Relaxed structures from a DFT study of N on Mo's site in free-standing monolayer MoSi2N4

They can include metastable forms and reference structures, such as a clean host or a free molecule. Learned potentials proposed many of the starting structures, and made any amorphous part.

A slab (Mo35N145Si72, charge -1), relaxed in r2SCAN+rVV10:
252
Lattice="17.3378 0 0 -8.6689 15.015 0 0 0 23" pbc="T T F"
N 4.327 0.839 8.028
N 7.222 0.835 8.021
N 10.114 0.834 8.023
N 13.006 0.833 8.03
N 15.893 0.834 8.033
N 2.883 3.34 8.027
N 5.777 3.338 8.022
N 8.669 3.337 8.022
N 11.559 3.336 8.023
N 14.449 3.337 8.031
N -0.007 3.371 7.97
N 1.443 5.848 8.023
N 4.332 5.839 8.023
N 7.223 5.839 8.022
N 10.113 5.84 8.022
N 13.002 5.84 8.023
N -1.45 5.854 8.017
N -2.893 8.35 8.017
N -0.003 8.348 8.016
N 2.887 8.342 8.02
N 5.777 8.341 8.02
N 8.667 8.342 8.022
N 11.557 8.344 8.02
N -1.448 10.847 8.016
N 1.441 10.843 8.016
N 4.328 10.84 8.016
N 7.221 10.847 8.023
N 10.108 10.848 8.026
N -4.342 10.856 8.016
N -2.897 13.349 8.013
N -0.003 13.346 8.017
N 2.882 13.344 8.016
N 5.764 13.34 7.994
N 1.424 0.849 8.07
N -5.821 13.375 8.112
N 8.662 13.361 8.079
Si -0.026 1.709 8.548
Si 2.879 1.676 8.544
Si 5.777 1.671 8.524
Si 8.671 1.668 8.524
Si 11.565 1.666 8.527
Si 14.456 1.663 8.545
Si -1.445 4.183 8.519
Si 1.432 4.177 8.521
Si 4.329 4.171 8.524
Si 7.223 4.171 8.524
Si 10.116 4.17 8.524
Si 13.007 4.169 8.527
Si -2.893 6.68 8.523
Si -0.003 6.68 8.519
Si 2.887 6.675 8.525
Si 5.777 6.674 8.524
Si 8.668 6.674 8.524
Si 11.558 6.674 8.524
Si -4.338 9.182 8.519
Si -1.447 9.179 8.52
Si 1.443 9.177 8.521
Si 4.331 9.177 8.523
Si 7.22 9.179 8.524
Si 10.11 9.178 8.526
Si -5.791 11.681 8.535
Si -2.892 11.681 8.518
Si 0 11.678 8.519
Si 2.887 11.677 8.519
Si 5.771 11.684 8.524
Si 8.66 11.683 8.538
Si -4.337 14.19 8.526
Si -1.445 14.181 8.518
Si 1.446 14.18 8.523
Si 4.334 14.174 8.523
Si -7.273 14.221 8.597
Si 7.195 14.185 8.582
N -0.03 1.853 10.231
N 14.484 1.649 10.271
N 2.881 1.662 10.267
N 5.788 1.671 10.256
N 8.676 1.668 10.256
N 11.568 1.666 10.257
N -1.449 4.208 10.257
N 1.444 4.183 10.26
N 4.335 4.165 10.256
N 7.226 4.17 10.256
N 10.117 4.168 10.256
N 13.007 4.165 10.258
N -2.891 6.681 10.255
N 0.001 6.686 10.252
N 2.889 6.672 10.256
N 5.777 6.669 10.256
N 8.669 6.669 10.256
N 11.56 6.67 10.256
N -4.326 9.17 10.251
N -1.442 9.177 10.253
N 1.443 9.175 10.253
N 4.329 9.169 10.254
N 7.217 9.165 10.255
N 10.118 9.166 10.257
N -5.757 11.647 10.26
N -2.875 11.67 10.251
N 0.004 11.675 10.252
N 2.882 11.67 10.251
N 5.763 11.66 10.254
N 8.664 11.659 10.262
N 7.141 14.131 10.272
N -4.269 14.167 10.252
N -1.424 14.176 10.251
N 1.448 14.177 10.255
N 4.319 14.165 10.255
N -7.212 14.169 10.391
Mo 5.821 -0.001 11.5
Mo -1.403 2.528 11.5
Mo 1.392 2.496 11.5
Mo 4.335 2.5 11.5
Mo 7.231 2.504 11.5
Mo 10.123 2.5 11.5
Mo 13.024 2.489 11.5
Mo -2.894 5.015 11.5
Mo 0.001 5.028 11.5
Mo 2.89 5.003 11.5
Mo 5.779 5.001 11.5
Mo 8.672 5.002 11.5
Mo 11.563 5 11.5
Mo -4.332 7.506 11.5
Mo -1.443 7.513 11.5
Mo 1.445 7.511 11.5
Mo 4.332 7.504 11.5
Mo 7.222 7.501 11.5
Mo 10.115 7.5 11.5
Mo -5.763 9.989 11.5
Mo -2.882 10.004 11.5
Mo 0.002 10.009 11.5
Mo 2.886 10.006 11.5
Mo 5.772 10.001 11.5
Mo 8.661 9.995 11.5
Mo 10.129 12.425 11.5
Mo -4.303 12.497 11.5
Mo -1.432 12.507 11.5
Mo 1.446 12.507 11.5
Mo 4.322 12.498 11.5
Mo 7.214 12.514 11.5
Mo 5.804 14.95 11.5
N -7.725 14.996 11.5
Mo -5.665 14.969 11.5
Mo 0.013 15.013 11.5
Mo 2.893 15.012 11.5
N -7.212 14.169 12.609
N 14.485 1.649 12.73
N 2.881 1.662 12.733
N 5.787 1.671 12.744
N 8.676 1.668 12.745
N 11.568 1.666 12.744
N -1.449 4.208 12.743
N 1.444 4.184 12.74
N 4.335 4.165 12.744
N 7.226 4.17 12.745
N 10.117 4.168 12.745
N 13.007 4.165 12.743
N -2.891 6.681 12.746
N 0 6.686 12.749
N 2.889 6.672 12.744
N 5.777 6.669 12.745
N 8.669 6.669 12.745
N 11.56 6.67 12.745
N -4.326 9.17 12.749
N -1.442 9.177 12.748
N 1.443 9.175 12.748
N 4.329 9.169 12.747
N 7.217 9.165 12.746
N 10.118 9.166 12.744
N -5.758 11.647 12.741
N -2.875 11.67 12.75
N 0.003 11.675 12.748
N 2.882 11.67 12.75
N 5.763 11.66 12.747
N 8.664 11.659 12.738
N 7.141 14.131 12.729
N -4.269 14.167 12.748
N -1.424 14.176 12.75
N 1.448 14.177 12.746
N 4.319 14.165 12.746
N -0.03 1.853 12.769
Si -7.273 14.221 14.403
Si 7.195 14.185 14.418
Si -0.026 1.709 14.452
Si 2.88 1.676 14.456
Si 5.777 1.671 14.476
Si 8.671 1.668 14.476
Si 11.565 1.666 14.474
Si 14.456 1.663 14.456
Si -1.445 4.183 14.481
Si 1.432 4.177 14.479
Si 4.329 4.171 14.476
Si 7.223 4.171 14.477
Si 10.116 4.17 14.477
Si 13.007 4.169 14.474
Si -2.893 6.68 14.478
Si -0.003 6.68 14.481
Si 2.887 6.675 14.476
Si 5.777 6.674 14.477
Si 8.668 6.674 14.477
Si 11.558 6.674 14.477
Si -4.338 9.182 14.482
Si -1.447 9.179 14.481
Si 1.443 9.177 14.48
Si 4.331 9.177 14.478
Si 7.22 9.179 14.476
Si 10.11 9.177 14.475
Si -5.791 11.681 14.465
Si -2.892 11.681 14.483
Si -0.001 11.678 14.481
Si 2.887 11.677 14.482
Si 5.771 11.684 14.477
Si 8.66 11.683 14.462
Si -4.337 14.19 14.474
Si -1.445 14.181 14.483
Si 1.446 14.18 14.478
Si 4.334 14.174 14.478
N 1.424 0.849 14.93
N -5.822 13.375 14.887
N 8.662 13.361 14.921
N 4.327 0.839 14.973
N 7.222 0.835 14.979
N 10.114 0.834 14.978
N 13.006 0.834 14.97
N 15.893 0.834 14.967
N 2.883 3.34 14.973
N 5.777 3.338 14.979
N 8.668 3.337 14.978
N 11.559 3.336 14.978
N 14.449 3.337 14.97
N -0.007 3.371 15.03
N 1.443 5.848 14.978
N 4.332 5.839 14.978
N 7.223 5.839 14.979
N 10.113 5.84 14.979
N 13.002 5.841 14.978
N -1.45 5.854 14.984
N -2.893 8.35 14.984
N -0.003 8.348 14.985
N 2.887 8.341 14.981
N 5.777 8.341 14.98
N 8.667 8.342 14.979
N 11.557 8.344 14.981
N -1.448 10.847 14.985
N 1.441 10.843 14.985
N 4.328 10.84 14.985
N 7.221 10.847 14.977
N 10.108 10.849 14.975
N -4.342 10.856 14.984
N -2.897 13.349 14.988
N -0.003 13.346 14.984
N 2.882 13.344 14.985
N 5.764 13.34 15.007

A slab (Mo35N145Si72, charge -1, net moment 2 μB), relaxed in r2SCAN+rVV10:
252
Lattice="17.3378 0 0 -8.6689 15.015 0 0 0 23" pbc="T T F"
N 1.471 0.849 7.952
N 4.342 0.835 8.046
N 7.226 0.835 8.045
N 10.115 0.832 8.044
N 15.895 0.821 8.029
N 2.894 3.343 8.046
N 5.782 3.338 8.046
N 8.671 3.337 8.043
N 11.56 3.333 8.042
N 14.451 3.327 8.049
N -1.446 5.83 8.045
N 4.336 5.841 8.045
N 7.225 5.841 8.043
N 10.114 5.839 8.041
N 13.003 5.835 8.041
N -2.894 8.339 8.04
N -0.006 8.335 8.041
N 2.883 8.335 8.042
N 5.778 8.344 8.044
N 8.667 8.345 8.042
N 11.555 8.343 8.041
N -4.343 10.848 8.045
N -1.453 10.842 8.041
N 1.433 10.838 8.038
N 4.321 10.835 8.038
N 10.107 10.851 8.048
N -0.009 13.344 8.042
N 2.875 13.34 8.038
N 5.749 13.329 7.988
N 8.659 13.355 8.029
N 13.008 0.829 8.05
N 0.001 3.323 8.068
N 1.442 5.829 8.052
N 7.222 10.851 8.05
N -2.9 13.349 8.052
N -5.791 13.354 8.068
Si 0.015 1.641 8.467
Si 2.901 1.675 8.544
Si 5.785 1.671 8.55
Si 8.673 1.668 8.547
Si 11.565 1.663 8.548
Si 4.339 4.175 8.55
Si 7.228 4.173 8.546
Si 10.118 4.17 8.544
Si 13.006 4.164 8.545
Si -2.891 6.669 8.544
Si -0.003 6.668 8.548
Si 2.888 6.67 8.548
Si 5.781 6.677 8.547
Si 8.67 6.677 8.544
Si 11.559 6.673 8.543
Si -4.339 9.177 8.544
Si -1.45 9.173 8.543
Si 1.439 9.171 8.544
Si 4.329 9.173 8.545
Si 7.223 9.184 8.548
Si 10.11 9.182 8.545
Si -2.896 11.678 8.548
Si -0.007 11.675 8.544
Si 2.88 11.673 8.541
Si 5.765 11.679 8.542
Si -7.24 14.208 8.467
Si -1.449 14.181 8.548
Si 1.439 14.177 8.545
Si 4.328 14.168 8.542
Si 14.458 1.656 8.563
Si -1.449 4.162 8.558
Si 1.449 4.165 8.565
Si -5.789 11.679 8.558
Si 8.663 11.693 8.563
Si -4.337 14.188 8.566
Si 7.187 14.159 8.569
N 0.127 1.508 10.234
N 7.105 14.112 10.25
N -7.3 14.37 10.235
N 14.489 1.643 10.288
N 2.909 1.679 10.275
N 5.785 1.671 10.281
N 8.673 1.67 10.278
N 11.567 1.666 10.277
N -1.426 4.158 10.283
N 1.448 4.162 10.294
N 4.34 4.174 10.281
N 7.229 4.174 10.278
N 10.12 4.171 10.275
N 13.013 4.164 10.275
N -2.887 6.672 10.274
N 0.001 6.672 10.278
N 2.89 6.671 10.279
N 5.783 6.676 10.278
N 8.672 6.678 10.275
N 11.561 6.675 10.274
N -4.335 9.179 10.274
N -1.447 9.175 10.275
N 1.439 9.171 10.275
N 4.328 9.17 10.276
N 7.226 9.184 10.277
N 10.113 9.188 10.275
N -5.781 11.701 10.283
N -2.89 11.679 10.278
N -0.007 11.675 10.275
N 2.873 11.669 10.272
N 5.755 11.667 10.275
N 8.668 11.726 10.288
N -4.341 14.189 10.294
N -1.447 14.182 10.279
N 1.437 14.178 10.276
N 4.313 14.166 10.275
N 0.602 0.347 10.905
Mo 5.782 0.005 11.526
Mo 8.669 0.001 11.522
Mo -1.395 2.493 11.547
Mo 4.341 2.506 11.524
Mo 7.23 2.506 11.523
Mo 10.122 2.503 11.52
Mo 13.026 2.49 11.518
Mo -2.883 5 11.518
Mo 0.005 5.008 11.527
Mo 2.895 5.005 11.526
Mo 5.785 5.009 11.523
Mo 8.675 5.009 11.52
Mo 11.566 5.003 11.518
Mo -4.333 7.509 11.518
Mo -1.445 7.507 11.521
Mo 1.444 7.506 11.523
Mo 4.335 7.507 11.522
Mo 7.229 7.515 11.52
Mo 10.116 7.515 11.518
Mo -5.78 10.018 11.518
Mo -2.89 10.01 11.521
Mo -0.004 10.008 11.521
Mo 2.882 10.005 11.521
Mo 5.774 10.008 11.519
Mo 8.669 10.036 11.518
Mo -4.33 12.516 11.527
Mo -1.447 12.512 11.523
Mo 1.436 12.508 11.521
Mo 4.312 12.5 11.52
Mo 7.192 12.546 11.523
Mo -7.208 12.561 11.548
Mo 2.886 15.011 11.519
Mo 5.792 14.97 11.523
Mo 2.882 0.005 11.555
Mo 1.445 2.494 11.555
N 14.478 1.645 12.76
N 2.889 1.668 12.784
N 5.785 1.673 12.77
N 8.675 1.671 12.765
N 11.568 1.668 12.761
N -0.006 1.811 12.795
N -1.441 4.18 12.769
N 1.455 4.179 12.774
N 4.342 4.173 12.77
N 7.231 4.175 12.767
N 10.121 4.172 12.763
N 13.013 4.164 12.76
N -2.889 6.672 12.762
N 0 6.676 12.769
N 2.892 6.674 12.767
N 5.784 6.677 12.765
N 8.674 6.679 12.763
N 11.562 6.675 12.761
N -4.336 9.177 12.762
N -1.447 9.175 12.766
N 1.44 9.173 12.768
N 4.33 9.172 12.765
N 7.228 9.185 12.761
N 10.113 9.187 12.76
N -5.77 11.677 12.77
N -2.888 11.677 12.769
N -0.005 11.676 12.768
N 2.874 11.67 12.768
N 5.757 11.668 12.763
N 8.664 11.716 12.76
N -7.104 14.104 12.795
N 7.121 14.121 12.765
N -4.323 14.185 12.775
N -1.443 14.182 12.767
N 1.44 14.179 12.765
N 4.314 14.167 12.763
Si 0.002 1.671 14.48
Si 2.883 1.665 14.521
Si 5.781 1.669 14.503
Si 8.675 1.669 14.498
Si 11.568 1.665 14.493
Si 14.465 1.656 14.491
Si -1.434 4.166 14.51
Si 1.439 4.169 14.516
Si 4.336 4.172 14.503
Si 7.229 4.174 14.499
Si 10.12 4.171 14.496
Si 13.012 4.165 14.493
Si -2.889 6.671 14.495
Si 0 6.673 14.503
Si 2.89 6.675 14.5
Si 5.783 6.678 14.498
Si 8.672 6.679 14.496
Si 11.561 6.675 14.494
Si -4.336 9.178 14.496
Si -1.447 9.175 14.5
Si 1.443 9.175 14.501
Si 4.334 9.179 14.497
Si 7.226 9.186 14.493
Si 10.113 9.186 14.493
Si -5.778 11.691 14.51
Si -2.89 11.678 14.503
Si -0.001 11.677 14.501
Si 2.887 11.677 14.501
Si 5.774 11.688 14.499
Si 8.667 11.699 14.491
Si -7.221 14.181 14.48
Si -4.339 14.177 14.516
Si -1.443 14.181 14.5
Si 1.447 14.179 14.497
Si 4.34 14.172 14.499
Si 7.218 14.178 14.454
N 1.447 0.836 15.007
N 4.34 0.836 15.007
N 7.229 0.836 15
N 10.118 0.834 14.996
N 13.008 0.831 14.991
N 15.899 0.829 14.995
N 2.894 3.341 15.007
N 5.784 3.34 15.002
N 8.674 3.338 14.998
N 11.563 3.336 14.995
N 14.453 3.332 14.993
N 0.004 3.352 15.048
N -1.446 5.842 15.001
N 1.447 5.845 15.002
N 4.338 5.843 15
N 7.228 5.843 14.998
N 10.116 5.841 14.996
N 13.004 5.837 14.994
N -2.892 8.34 14.996
N -0.002 8.342 15.002
N 2.889 8.342 15
N 5.782 8.346 14.996
N 8.67 8.347 14.995
N 11.557 8.344 14.994
N -4.332 10.842 15.001
N -1.445 10.842 15.002
N 1.441 10.842 15.003
N 4.329 10.841 15.001
N 7.224 10.85 14.991
N 10.112 10.851 14.993
N -5.764 13.342 15.048
N -2.884 13.346 15.003
N 0 13.346 15
N 2.884 13.344 15.001
N 5.767 13.34 15.031
N 8.667 13.355 14.995

A slab (Mo35N145Si72, charge -1), relaxed in HSE06:
252
Lattice="17.2989 0 0 -8.6494 14.9813 0 0 0 23" pbc="T T F"
N 1.471 0.849 7.962
N 10.093 0.83 8.048
N 15.864 0.818 8.046
N 8.652 3.329 8.048
N 11.534 3.325 8.046
N 7.209 5.828 8.048
N 10.091 5.826 8.046
N 12.973 5.822 8.045
N -2.889 8.32 8.047
N -0.008 8.315 8.048
N 2.876 8.317 8.047
N 5.765 8.326 8.048
N 8.647 8.326 8.046
N 11.528 8.324 8.046
N -1.452 10.817 8.048
N 1.428 10.812 8.043
N 4.31 10.81 8.038
N -0.009 13.313 8.047
N 2.868 13.309 8.037
N 5.74 13.301 8.004
N 8.641 13.33 8.046
N 4.334 0.834 8.053
N 7.211 0.833 8.051
N 12.979 0.827 8.053
N 0.002 3.314 8.081
N 2.889 3.337 8.053
N 5.77 3.331 8.052
N 14.419 3.319 8.053
N -1.443 5.813 8.057
N 1.439 5.817 8.057
N 4.326 5.829 8.051
N -4.337 10.825 8.057
N 7.205 10.827 8.053
N 10.084 10.828 8.053
N -5.778 13.326 8.081
N -2.893 13.319 8.057
Si 0.02 1.638 8.482
Si 10.095 4.161 8.55
Si 11.533 6.658 8.549
Si 2.872 11.646 8.544
Si 5.75 11.651 8.547
Si 4.316 14.136 8.547
Si -7.221 14.18 8.482
Si 2.898 1.674 8.558
Si 5.774 1.667 8.558
Si 8.655 1.664 8.553
Si 11.539 1.659 8.552
Si 14.425 1.652 8.569
Si -1.447 4.149 8.571
Si 1.448 4.156 8.574
Si 4.331 4.166 8.558
Si 7.213 4.164 8.554
Si 12.977 4.154 8.55
Si -2.885 6.653 8.552
Si -0.003 6.651 8.557
Si 2.881 6.655 8.555
Si 5.768 6.663 8.553
Si 8.651 6.662 8.55
Si 1.434 9.15 8.55
Si -4.33 9.156 8.552
Si -1.448 9.152 8.551
Si 4.318 9.153 8.55
Si 7.206 9.164 8.552
Si 10.086 9.161 8.551
Si -0.009 11.648 8.55
Si -5.779 11.654 8.571
Si -2.891 11.653 8.557
Si 8.643 11.666 8.569
Si -1.445 14.149 8.555
Si 1.436 14.144 8.55
Si 7.172 14.128 8.585
Si -4.326 14.157 8.574
N 0.146 1.501 10.251
N 14.457 1.647 10.291
N 2.909 1.68 10.286
N 5.774 1.669 10.289
N 8.654 1.666 10.284
N 11.539 1.661 10.282
N -1.425 4.135 10.298
N 1.448 4.156 10.301
N 4.332 4.166 10.289
N 7.214 4.165 10.285
N 10.097 4.163 10.281
N 12.984 4.155 10.28
N -2.881 6.655 10.282
N 0 6.655 10.286
N 2.883 6.657 10.285
N 5.77 6.662 10.284
N 8.654 6.663 10.281
N 11.535 6.66 10.28
N 4.317 9.149 10.281
N -4.327 9.159 10.282
N -1.446 9.153 10.283
N 1.434 9.15 10.282
N 7.208 9.162 10.282
N 10.09 9.167 10.281
N -0.008 11.648 10.282
N 2.865 11.642 10.276
N 5.737 11.634 10.276
N -5.781 11.68 10.298
N -2.886 11.654 10.286
N 8.655 11.696 10.292
N -1.443 14.15 10.286
N 1.433 14.145 10.281
N 4.295 14.132 10.276
N 7.094 14.083 10.275
N -4.326 14.158 10.302
N -7.277 14.356 10.251
N 0.642 0.37 10.921
Mo 5.773 0.005 11.52
Mo 8.65 0 11.515
Mo -1.402 2.464 11.542
Mo 4.336 2.503 11.519
Mo 7.216 2.501 11.518
Mo 10.1 2.497 11.513
Mo 12.994 2.484 11.51
Mo -2.876 4.985 11.512
Mo 0.006 4.993 11.522
Mo 2.891 4.997 11.52
Mo 5.774 4.999 11.518
Mo 8.657 4.998 11.514
Mo 11.54 4.992 11.511
Mo -4.324 7.491 11.511
Mo -1.442 7.488 11.515
Mo 1.44 7.489 11.516
Mo 4.325 7.491 11.515
Mo 7.213 7.498 11.513
Mo 10.093 7.498 11.511
Mo -5.771 9.998 11.512
Mo -2.886 9.988 11.515
Mo -0.006 9.984 11.515
Mo 2.874 9.983 11.514
Mo 5.76 9.983 11.512
Mo 8.648 10.011 11.51
Mo -7.216 12.535 11.543
Mo -4.322 12.49 11.522
Mo -1.444 12.484 11.517
Mo 1.433 12.479 11.514
Mo 4.299 12.47 11.512
Mo 7.166 12.514 11.514
Mo 5.77 14.93 11.514
Mo 2.876 14.978 11.511
Mo 2.886 0.003 11.553
Mo 1.445 2.499 11.554
N 8.657 1.666 12.746
N 11.541 1.663 12.741
N 14.45 1.658 12.74
N -1.438 4.159 12.746
N 7.216 4.166 12.747
N 10.099 4.163 12.744
N 12.983 4.154 12.74
N -2.883 6.654 12.742
N -0.001 6.659 12.749
N 2.886 6.661 12.748
N 5.772 6.664 12.746
N 8.655 6.664 12.744
N 11.535 6.66 12.742
N -4.328 9.157 12.742
N -1.445 9.153 12.746
N 1.436 9.152 12.748
N 4.32 9.152 12.745
N 7.21 9.163 12.741
N 10.089 9.166 12.741
N -0.006 11.649 12.748
N 2.867 11.643 12.749
N 5.739 11.636 12.746
N -5.767 11.656 12.746
N -2.883 11.651 12.749
N 8.661 11.685 12.74
N -1.438 14.15 12.748
N 1.437 14.146 12.745
N 4.297 14.133 12.746
N 7.108 14.091 12.72
N 2.887 1.667 12.764
N 5.775 1.671 12.751
N 0.011 1.833 12.779
N 1.453 4.177 12.757
N 4.335 4.166 12.751
N -7.057 14.074 12.779
N -4.306 14.151 12.757
Si 7.206 14.148 14.42
Si 0.009 1.678 14.457
Si 2.88 1.663 14.5
Si 5.77 1.666 14.484
Si 8.657 1.665 14.478
Si 11.544 1.661 14.473
Si 14.435 1.655 14.472
Si -1.428 4.156 14.488
Si 1.438 4.162 14.499
Si 4.328 4.164 14.484
Si 7.214 4.165 14.48
Si 10.098 4.162 14.476
Si 12.983 4.156 14.473
Si -2.882 6.656 14.475
Si 0.001 6.658 14.482
Si 2.885 6.661 14.481
Si 5.77 6.665 14.478
Si 8.653 6.665 14.476
Si 11.535 6.66 14.475
Si -4.326 9.157 14.475
Si -1.444 9.154 14.479
Si 1.44 9.155 14.481
Si 4.325 9.16 14.478
Si 7.211 9.167 14.473
Si 10.091 9.166 14.474
Si -5.765 11.667 14.488
Si -2.883 11.653 14.482
Si -0.001 11.651 14.481
Si 2.881 11.651 14.483
Si 5.762 11.661 14.476
Si 8.651 11.673 14.472
Si -7.192 14.15 14.457
Si -4.326 14.145 14.499
Si -1.438 14.149 14.481
Si 1.446 14.147 14.478
Si 4.33 14.141 14.476
N 1.446 0.835 14.985
N 4.333 0.835 14.99
N 7.215 0.834 14.982
N 10.098 0.832 14.978
N 12.982 0.83 14.97
N 15.87 0.828 14.963
N 0.006 3.349 15.038
N 2.89 3.335 14.99
N 5.773 3.333 14.984
N 8.656 3.331 14.98
N 11.538 3.328 14.976
N 14.422 3.325 14.977
N -1.442 5.828 14.979
N 1.445 5.834 14.986
N 4.329 5.831 14.982
N 7.213 5.831 14.98
N 10.094 5.828 14.978
N 12.975 5.824 14.975
N -2.886 8.321 14.977
N -0.002 8.324 14.983
N 2.883 8.325 14.982
N 5.769 8.329 14.978
N 8.651 8.329 14.976
N 11.531 8.325 14.975
N -4.323 10.818 14.979
N -1.442 10.818 14.983
N 1.438 10.818 14.985
N 4.32 10.818 14.986
N 7.21 10.828 14.971
N 10.091 10.827 14.977
N -5.746 13.312 15.038
N -2.874 13.316 14.986
N 0.002 13.316 14.982
N 2.88 13.314 14.986
N 5.761 13.314 14.998
N 8.652 13.33 14.962
